Relaxed structures: P4/mmm TiAl(101) on P42/mnm Bi2MgO6(101)

4 cells of TiAl(101) on 1 of Bi2MgO6(101), with [10-1] along [010]; the film is strained by −2.2% and −3.0% in the plane and +1.2% along its normal. The learned potential PET-MAD placed the film on the substrate, for up to three pairs of terminations. DFT then relaxed up to 6 Å on each side of the interface, with the rest of the substrate held and the rest of the film rigid, and the same atoms of each slab alone.

The interface (20 Al, 24 Bi, 12 Mg, 72 O and 20 Ti atoms), relaxed in r2SCAN+rVV10:
148
Lattice="4.826 0 0 0 10.8912 0 0 0 50.4" pbc="T T F"
O 4.189 9.279 6.75
O 1.123 1.878 6.894
Mg 0.104 0.228 7.235
O 3.939 6.31 8.083
O 3.425 0.867 8.324
Bi 4.743 8.208 8.334
Bi 2.211 2.668 8.377
O 1.532 4.602 8.391
O 1.132 9.967 8.477
O 3.926 3.34 9.456
Bi 4.825 5.258 9.676
O 1.027 7.15 9.787
O 3.432 8.84 9.782
Bi 2.454 10.693 9.866
O 1.424 1.64 9.986
O 3.898 0.513 11.15
O 3.351 5.902 11.062
Mg 4.81 2.365 11.225
Mg 2.415 7.761 11.216
O 0.912 4.215 11.282
O 1.498 9.623 11.376
O 3.368 2.984 12.528
O 3.871 8.429 12.528
Bi 2.413 4.867 12.662
Bi 0 10.312 12.662
O 0.927 1.306 12.764
O 1.486 6.751 12.764
O 3.34 0.062 14.003
O 3.899 5.508 14.003
Bi 2.413 1.947 14.105
Bi 0 7.393 14.105
O 1.458 3.83 14.239
O 0.955 9.275 14.239
O 3.899 2.623 15.429
O 3.34 8.068 15.429
Mg 0 4.476 15.547
Mg 2.413 9.922 15.547
O 1.486 0.883 15.664
O 0.927 6.329 15.664
O 3.368 5.122 16.854
O 3.871 10.568 16.854
Bi 0 1.559 16.988
Bi 2.413 7.005 16.988
O 0.927 3.444 17.09
O 1.486 8.89 17.09
O 3.34 2.201 18.329
O 3.899 7.646 18.329
Bi 2.413 4.085 18.431
Bi 0 9.531 18.431
O 0.955 0.522 18.566
O 1.458 5.968 18.566
O 3.899 4.761 19.755
O 3.34 10.207 19.755
Mg 2.413 1.169 19.873
Mg 0 6.614 19.873
O 1.486 3.022 19.991
O 0.927 8.467 19.991
O 3.871 1.815 21.18
O 3.368 7.261 21.18
Bi 0 3.698 21.314
Bi 2.413 9.143 21.314
O 1.486 0.137 21.417
O 0.927 5.583 21.417
O 3.34 4.339 22.655
O 3.899 9.785 22.655
Bi 0 0.778 22.758
Bi 2.413 6.224 22.758
O 0.955 2.661 22.892
O 1.458 8.107 22.892
O 3.34 1.454 24.081
O 3.899 6.9 24.081
Mg 2.413 3.307 24.199
Mg 0 8.753 24.199
O 1.486 5.16 24.317
O 0.927 10.606 24.317
O 3.871 3.953 25.507
O 3.368 9.399 25.507
Bi 2.413 0.391 25.641
Bi 0 5.836 25.641
O 1.486 2.275 25.743
O 0.927 7.721 25.743
O 3.899 1.032 26.982
O 3.34 6.478 26.982
Bi 0 2.917 27.084
Bi 2.413 8.362 27.084
O 0.899 4.822 27.344
O 1.492 10.222 27.279
Mg 0.023 0.007 28.501
O 1.086 1.74 28.509
Mg 2.363 5.49 28.535
O 3.906 9.08 28.566
O 1.532 7.358 28.707
O 3.423 3.592 28.942
O 3.659 0.822 30.102
Bi 0.132 8.104 30.056
Bi 2.112 2.212 30.159
O 1.4 4.871 30.305
O 3.579 6.173 30.254
O 1.123 10.135 30.304
Bi 4.33 4.326 30.803
Bi 2.936 10.124 31.363
Mg 2.046 6.22 31.568
O 2.598 7.794 32.673
O 3.005 5.313 33.046
O 3.245 2.777 33.234
O 0.517 5.706 33.208
O 0.323 0.166 33.331
O 0.219 8.433 33.35
Ti 3.941 6.955 33.712
Ti 4.238 4.192 34.176
Al 1.75 8.28 34.248
Al 1.82 0.133 34.315
Ti 4.212 1.523 34.255
Al 1.785 2.83 34.377
Al 1.819 5.473 34.412
Ti 4.122 9.745 34.455
Ti 2.59 6.921 36.483
Ti 2.505 1.435 36.618
Al 0.127 2.832 36.634
Ti 2.526 4.185 36.633
Al 0.148 5.55 36.623
Al 0.125 8.249 36.643
Ti 2.437 9.599 36.576
Al 0.104 0.116 36.694
Al 3.394 0.089 38.955
Ti 0.981 1.451 38.955
Al 3.394 2.812 38.955
Ti 0.981 4.173 38.955
Al 3.394 5.535 38.955
Ti 0.981 6.896 38.955
Al 3.394 8.258 38.955
Ti 0.981 9.619 38.955
Al 1.82 0.088 41.289
Ti 4.234 1.449 41.264
Al 1.82 2.811 41.289
Ti 4.234 4.172 41.264
Al 1.82 5.534 41.289
Ti 4.234 6.895 41.264
Al 1.82 8.257 41.289
Ti 4.234 9.618 41.264
Ti 2.651 1.447 43.572
Ti 2.651 4.169 43.572
Ti 2.651 6.892 43.572
Ti 2.651 9.615 43.572
Al 0.253 0.083 43.711
Al 0.253 2.806 43.711
Al 0.253 5.529 43.711
Al 0.253 8.252 43.711

The strained slab of P4/mmm TiAl(101) alone (20 Al and 20 Ti atoms), relaxed in r2SCAN+rVV10:
40
Lattice="4.826 0 0 0 10.8912 0 0 0 23.04" pbc="T T F"
Al 1.671 0.071 6.781
Al 1.671 2.794 6.781
Al 1.671 5.517 6.781
Al 1.671 8.24 6.781
Ti 4.09 1.433 6.927
Ti 4.09 4.155 6.928
Ti 4.09 6.879 6.928
Ti 4.09 9.602 6.927
Al 0.118 0.072 9.188
Ti 2.517 1.434 9.197
Al 0.118 2.795 9.188
Ti 2.517 4.157 9.197
Al 0.118 5.518 9.188
Ti 2.517 6.88 9.197
Al 0.118 8.241 9.188
Ti 2.517 9.602 9.197
Al 3.383 0.073 11.519
Ti 0.97 1.435 11.519
Al 3.383 2.796 11.519
Ti 0.97 4.157 11.519
Al 3.383 5.519 11.519
Ti 0.97 6.88 11.519
Al 3.383 8.242 11.519
Ti 0.97 9.603 11.519
Ti 4.223 1.433 13.828
Ti 4.223 4.156 13.828
Ti 4.223 6.879 13.828
Ti 4.223 9.601 13.828
Al 1.809 0.072 13.854
Al 1.809 2.795 13.854
Al 1.809 5.518 13.854
Al 1.809 8.241 13.854
Ti 2.64 1.431 16.137
Ti 2.64 4.153 16.137
Ti 2.64 6.876 16.137
Ti 2.64 9.599 16.137
Al 0.242 0.067 16.276
Al 0.242 2.79 16.276
Al 0.242 5.513 16.276
Al 0.242 8.236 16.276

The interface (20 Al, 24 Bi, 12 Mg, 72 O and 20 Ti atoms), relaxed in r2SCAN+rVV10:
148
Lattice="4.826 0 0 0 10.8912 0 0 0 50.4" pbc="T T F"
O 4.08 1.371 6.609
O 3.162 6.817 6.61
O 1.143 4.669 6.689
O 1.264 10.111 6.687
Bi 0.09 3.08 7.083
Bi 2.325 8.527 7.083
Mg 0.045 0.154 8.215
Mg 2.367 5.6 8.213
O 3.429 3.827 8.301
O 3.806 9.275 8.308
O 1.087 1.927 8.473
O 1.323 7.371 8.468
O 3.442 0.859 9.669
O 3.798 6.303 9.669
Bi 2.447 2.72 9.825
O 1.396 4.546 9.784
Bi 4.793 8.164 9.824
O 1.015 9.992 9.787
O 3.877 3.389 11.163
Bi 4.825 5.257 11.216
O 3.365 8.834 11.166
Bi 2.416 10.703 11.217
O 1.462 1.679 11.362
O 0.951 7.125 11.364
O 3.899 0.484 12.544
O 3.34 5.93 12.544
Mg 0 2.338 12.662
Mg 2.413 7.783 12.662
O 0.927 4.191 12.779
O 1.486 9.636 12.779
O 3.368 2.984 13.969
O 3.871 8.429 13.969
Bi 2.413 4.867 14.103
Bi 0 10.312 14.103
O 0.927 1.306 14.205
O 1.486 6.751 14.205
O 3.34 0.062 15.444
O 3.899 5.508 15.444
Bi 2.413 1.947 15.546
Bi 0 7.393 15.546
O 1.458 3.83 15.681
O 0.955 9.275 15.681
O 3.899 2.623 16.87
O 3.34 8.068 16.87
Mg 0 4.476 16.988
Mg 2.413 9.922 16.988
O 1.486 0.883 17.106
O 0.927 6.329 17.106
O 3.368 5.122 18.295
O 3.871 10.568 18.295
Bi 0 1.559 18.43
Bi 2.413 7.005 18.43
O 0.927 3.444 18.532
O 1.486 8.89 18.532
O 3.34 2.201 19.77
O 3.899 7.646 19.77
Bi 2.413 4.085 19.873
Bi 0 9.531 19.873
O 0.955 0.522 20.007
O 1.458 5.968 20.007
O 3.899 4.761 21.197
O 3.34 10.207 21.197
Mg 2.413 1.169 21.314
Mg 0 6.614 21.314
O 1.486 3.022 21.432
O 0.927 8.467 21.432
O 3.871 1.815 22.622
O 3.368 7.261 22.622
Bi 0 3.698 22.756
Bi 2.413 9.143 22.756
O 1.486 0.137 22.858
O 0.927 5.583 22.858
O 3.34 4.339 24.097
O 3.899 9.785 24.097
Bi 0 0.778 24.199
Bi 2.413 6.224 24.199
O 0.955 2.661 24.333
O 1.458 8.107 24.333
O 3.34 1.454 25.523
O 3.899 6.9 25.523
Mg 2.413 3.307 25.641
Mg 0 8.753 25.641
O 1.486 5.16 25.758
O 0.927 10.606 25.758
Bi 2.431 0.414 27.026
Bi 0.027 5.852 27.014
O 0.961 7.711 27.102
O 1.483 2.286 27.23
O 3.395 9.394 27.16
O 3.686 4.137 27.357
O 3.922 0.965 28.376
Bi 2.315 8.363 28.646
O 3.595 6.556 28.664
Bi 0.171 2.766 28.829
O 0.951 5.329 28.883
O 1.705 10.597 28.934
Mg 2.744 4.746 29.173
Mg 4.706 10.517 29.529
O 2.397 2.968 29.991
O 4.142 8.795 30.127
Bi 0.075 6.851 30.433
O 0.275 1.129 30.801
Bi 2.358 1.109 30.847
O 3.081 5.603 31.053
Ti 2.944 5.575 32.82
O 1.832 7.099 33.13
O 2.099 1.579 33.332
O 4.098 4.168 33.34
O 3.911 9.638 33.485
Ti 2.863 8.218 34.251
Ti 2.953 0.17 34.358
Ti 3.019 2.965 34.35
Al 0.732 4.295 34.422
Al 0.469 6.888 34.401
Al 0.583 1.538 34.459
Al 0.61 9.685 34.451
Ti 1.293 0.143 36.721
Al 3.74 1.529 36.713
Ti 1.298 2.898 36.713
Al 3.764 4.244 36.74
Ti 1.373 5.611 36.723
Al 3.737 6.953 36.68
Ti 1.292 8.3 36.688
Al 3.736 9.675 36.753
Ti 4.58 0.156 39.055
Al 2.167 1.517 39.055
Ti 4.58 2.879 39.055
Al 2.167 4.24 39.055
Ti 4.58 5.601 39.055
Al 2.167 6.963 39.055
Ti 4.58 8.324 39.055
Al 2.167 9.686 39.055
Ti 3.007 0.154 41.364
Al 0.593 1.516 41.39
Ti 3.007 2.877 41.364
Al 0.593 4.239 41.39
Ti 3.007 5.6 41.364
Al 0.593 6.962 41.39
Ti 3.007 8.323 41.364
Al 0.593 9.685 41.39
Ti 1.424 0.152 43.673
Ti 1.424 2.875 43.673
Ti 1.424 5.597 43.673
Ti 1.424 8.32 43.673
Al 3.852 1.512 43.812
Al 3.852 4.234 43.812
Al 3.852 6.957 43.812
Al 3.852 9.68 43.812
